Relaxed structures from a DFT study of Ti(HF)NF2 adsorbed on N/Ti-terminated TiN(100)

They can include metastable forms and reference structures, such as a clean host or a free molecule. Learned potentials proposed many of the starting structures, and made any amorphous part.

A slab (F3HN49Ti49), relaxed in rev-vdW-DF2 with the first 48 atoms held:
102
Lattice="10.7848 0 0 -4.148 9.9552 0 0 0 25" pbc="T T F"
N 0.01 0 6
Ti 2.084 0.415 6
N 4.158 0.83 6
Ti 6.232 1.244 6
N 8.306 1.659 6
Ti -0.405 2.074 6
N 1.669 2.489 6
Ti 3.743 2.904 6
N 5.817 3.318 6
Ti 7.891 3.733 6
N -0.82 4.148 6
Ti 1.254 4.563 6
N 3.328 4.978 6
Ti 5.402 5.392 6
N 7.476 5.807 6
Ti -1.234 6.222 6
N 0.84 6.637 6
Ti 2.914 7.052 6
N 4.988 7.466 6
Ti 7.062 7.881 6
N -1.649 8.296 6
Ti 0.425 8.711 6
N 2.499 9.126 6
Ti 4.573 9.54 6
Ti 0.01 0 8.115
N 2.084 0.415 8.115
Ti 4.158 0.83 8.115
N 6.232 1.244 8.115
Ti 8.306 1.659 8.115
N -0.405 2.074 8.115
Ti 1.669 2.489 8.115
N 3.743 2.904 8.115
Ti 5.817 3.318 8.115
N 7.891 3.733 8.115
Ti -0.82 4.148 8.115
N 1.254 4.563 8.115
Ti 3.328 4.978 8.115
N 5.402 5.392 8.115
Ti 7.476 5.807 8.115
N -1.234 6.222 8.115
Ti 0.84 6.637 8.115
N 2.914 7.052 8.115
Ti 4.988 7.466 8.115
N 7.062 7.881 8.115
Ti -1.649 8.296 8.115
N 0.425 8.711 8.115
Ti 2.499 9.126 8.115
N 4.573 9.54 8.115
N 0.011 0.002 10.237
Ti 2.082 0.414 10.213
N 4.16 0.826 10.239
Ti 6.232 1.254 10.211
N 8.305 1.659 10.239
Ti -0.409 2.087 10.219
N 1.668 2.496 10.248
Ti 3.735 2.93 10.218
N 5.818 3.319 10.239
Ti 7.906 3.733 10.223
Ti 5.377 5.38 10.221
N 7.476 5.807 10.242
Ti -1.204 6.209 10.218
Ti 2.895 7.023 10.217
N 4.986 7.465 10.24
Ti 7.071 7.883 10.211
N -1.647 8.289 10.24
Ti 0.427 8.669 10.232
N 2.5 9.122 10.242
Ti 4.577 9.544 10.215
N -0.816 4.149 10.263
Ti 1.252 4.592 10.313
N 3.322 4.976 10.263
N 0.84 6.637 10.256
Ti 4.171 0.82 12.224
Ti 8.305 1.647 12.232
Ti 1.681 2.423 12.236
Ti 5.825 3.307 12.23
Ti 7.459 5.815 12.226
Ti 4.996 7.479 12.227
Ti -1.664 8.302 12.23
Ti 2.512 9.135 12.229
Ti 6.638 9.945 12.227
N -0.405 2.05 12.347
N 3.751 2.881 12.343
N -1.268 6.229 12.318
N 2.941 7.075 12.32
N 2.083 0.413 12.378
N 6.233 1.241 12.375
N 7.877 3.728 12.373
Ti -0.894 4.133 12.352
Ti 3.399 4.991 12.354
N 5.415 5.396 12.371
Ti 0.826 6.702 12.425
N 7.06 7.88 12.376
N 0.421 8.74 12.377
N 4.574 9.539 12.379
N 1.254 4.554 12.484
F -0.646 4.109 14.383
F 3.181 4.877 14.384
N 0.851 6.574 14.46
Ti 1.205 4.802 14.562
H 0.709 7.3 15.167
F 1.359 4.031 16.186

A slab (F3HN49Ti49), relaxed in rev-vdW-DF2 with the first 48 atoms held:
102
Lattice="10.7848 0 0 -4.148 9.9552 0 0 0 25" pbc="T T F"
N 0.01 0 6
Ti 2.084 0.415 6
N 4.158 0.83 6
Ti 6.232 1.244 6
N 8.306 1.659 6
Ti -0.405 2.074 6
N 1.669 2.489 6
Ti 3.743 2.904 6
N 5.817 3.318 6
Ti 7.891 3.733 6
N -0.82 4.148 6
Ti 1.254 4.563 6
N 3.328 4.978 6
Ti 5.402 5.392 6
N 7.476 5.807 6
Ti -1.234 6.222 6
N 0.84 6.637 6
Ti 2.914 7.052 6
N 4.988 7.466 6
Ti 7.062 7.881 6
N -1.649 8.296 6
Ti 0.425 8.711 6
N 2.499 9.126 6
Ti 4.573 9.54 6
Ti 0.01 0 8.115
N 2.084 0.415 8.115
Ti 4.158 0.83 8.115
N 6.232 1.244 8.115
Ti 8.306 1.659 8.115
N -0.405 2.074 8.115
Ti 1.669 2.489 8.115
N 3.743 2.904 8.115
Ti 5.817 3.318 8.115
N 7.891 3.733 8.115
Ti -0.82 4.148 8.115
N 1.254 4.563 8.115
Ti 3.328 4.978 8.115
N 5.402 5.392 8.115
Ti 7.476 5.807 8.115
N -1.234 6.222 8.115
Ti 0.84 6.637 8.115
N 2.914 7.052 8.115
Ti 4.988 7.466 8.115
N 7.062 7.881 8.115
Ti -1.649 8.296 8.115
N 0.425 8.711 8.115
Ti 2.499 9.126 8.115
N 4.573 9.54 8.115
Ti 2.058 0.404 10.225
N 4.16 0.83 10.242
Ti 6.27 1.232 10.223
Ti -0.432 2.047 10.222
N 1.665 2.488 10.24
Ti 3.751 2.903 10.206
N 5.816 3.316 10.237
Ti 7.893 3.704 10.205
N -0.819 4.148 10.238
Ti 1.257 4.566 10.211
N 3.328 4.978 10.232
Ti 5.398 5.406 10.222
N 7.478 5.808 10.238
Ti -1.236 6.231 10.209
N 0.839 6.638 10.237
Ti 2.919 7.067 10.225
N 4.986 7.476 10.244
Ti 7.043 7.905 10.225
N -1.65 8.297 10.239
Ti 0.439 8.714 10.228
N 0.008 0 10.257
N 8.305 1.657 10.277
N 2.502 9.127 10.261
Ti 4.576 9.56 10.317
Ti 4.138 0.841 12.226
Ti 1.678 2.507 12.225
Ti 5.791 3.332 12.226
Ti -0.802 4.165 12.225
Ti 3.315 4.962 12.22
Ti 7.495 5.808 12.22
Ti 0.831 6.621 12.227
Ti -1.635 8.284 12.23
Ti 0.098 0.01 12.339
N 6.195 1.255 12.328
N -0.378 2.106 12.322
N 7.886 3.772 12.35
N 2.905 7.031 12.348
Ti 5.005 7.367 12.27
Ti 2.421 9.101 12.312
N 2.101 0.422 12.376
N 3.74 2.903 12.373
N 1.253 4.562 12.377
N 5.403 5.374 12.37
N -1.234 6.222 12.377
N 7.069 7.863 12.355
N 0.416 8.706 12.385
Ti 8.274 1.781 12.519
N 4.576 9.538 12.461
N 8.326 1.518 14.394
Ti 4.614 9.813 14.403
F 6.551 9.83 14.476
F 2.847 8.834 14.629
F 4.62 7.262 14.659
H 3.691 7.646 14.675

A slab (F3HN49Ti49), relaxed in rev-vdW-DF2 with the first 48 atoms held:
102
Lattice="10.7848 0 0 -4.148 9.9552 0 0 0 25" pbc="T T F"
N 0.01 0 6
Ti 2.084 0.415 6
N 4.158 0.83 6
Ti 6.232 1.244 6
N 8.306 1.659 6
Ti -0.405 2.074 6
N 1.669 2.489 6
Ti 3.743 2.904 6
N 5.817 3.318 6
Ti 7.891 3.733 6
N -0.82 4.148 6
Ti 1.254 4.563 6
N 3.328 4.978 6
Ti 5.402 5.392 6
N 7.476 5.807 6
Ti -1.234 6.222 6
N 0.84 6.637 6
Ti 2.914 7.052 6
N 4.988 7.466 6
Ti 7.062 7.881 6
N -1.649 8.296 6
Ti 0.425 8.711 6
N 2.499 9.126 6
Ti 4.573 9.54 6
Ti 0.01 0 8.115
N 2.084 0.415 8.115
Ti 4.158 0.83 8.115
N 6.232 1.244 8.115
Ti 8.306 1.659 8.115
N -0.405 2.074 8.115
Ti 1.669 2.489 8.115
N 3.743 2.904 8.115
Ti 5.817 3.318 8.115
N 7.891 3.733 8.115
Ti -0.82 4.148 8.115
N 1.254 4.563 8.115
Ti 3.328 4.978 8.115
N 5.402 5.392 8.115
Ti 7.476 5.807 8.115
N -1.234 6.222 8.115
Ti 0.84 6.637 8.115
N 2.914 7.052 8.115
Ti 4.988 7.466 8.115
N 7.062 7.881 8.115
Ti -1.649 8.296 8.115
N 0.425 8.711 8.115
Ti 2.499 9.126 8.115
N 4.573 9.54 8.115
Ti 2.06 0.405 10.225
N 4.16 0.83 10.243
Ti 6.268 1.232 10.223
Ti -0.429 2.047 10.223
N 1.665 2.488 10.241
Ti 3.751 2.903 10.209
N 5.817 3.313 10.239
Ti 7.893 3.7 10.21
N -0.818 4.147 10.24
Ti 1.259 4.566 10.213
N 3.328 4.978 10.235
Ti 5.399 5.394 10.215
N 7.479 5.806 10.237
Ti -1.234 6.231 10.21
N 0.838 6.637 10.238
Ti 2.908 7.067 10.219
N 4.986 7.475 10.24
Ti 7.053 7.908 10.219
N -1.647 8.298 10.238
Ti 0.442 8.713 10.228
N 0.005 0 10.259
N 8.306 1.659 10.275
N 2.499 9.126 10.262
Ti 4.568 9.566 10.311
Ti 4.138 0.84 12.228
Ti 1.678 2.507 12.226
Ti 5.795 3.329 12.229
Ti -0.804 4.164 12.228
Ti 3.317 4.966 12.225
Ti 7.491 5.807 12.22
Ti 0.837 6.622 12.231
Ti 5.001 7.379 12.225
Ti -1.636 8.283 12.229
Ti 0.092 0.007 12.335
N 6.194 1.257 12.321
N -0.377 2.102 12.327
Ti 2.418 9.1 12.346
N 2.096 0.419 12.377
N 3.741 2.903 12.375
N 7.886 3.77 12.354
N 1.255 4.562 12.378
N 5.402 5.387 12.383
N -1.234 6.221 12.378
N 2.915 7.029 12.352
N 7.066 7.862 12.356
N 0.41 8.705 12.38
Ti 8.286 1.766 12.511
N 4.573 9.526 12.468
N 8.32 1.509 14.394
Ti 4.468 9.778 14.431
F 2.675 9.019 14.467
F 6.547 9.794 14.497
H 6.161 9.122 15.838
F 5.328 8.863 16.289
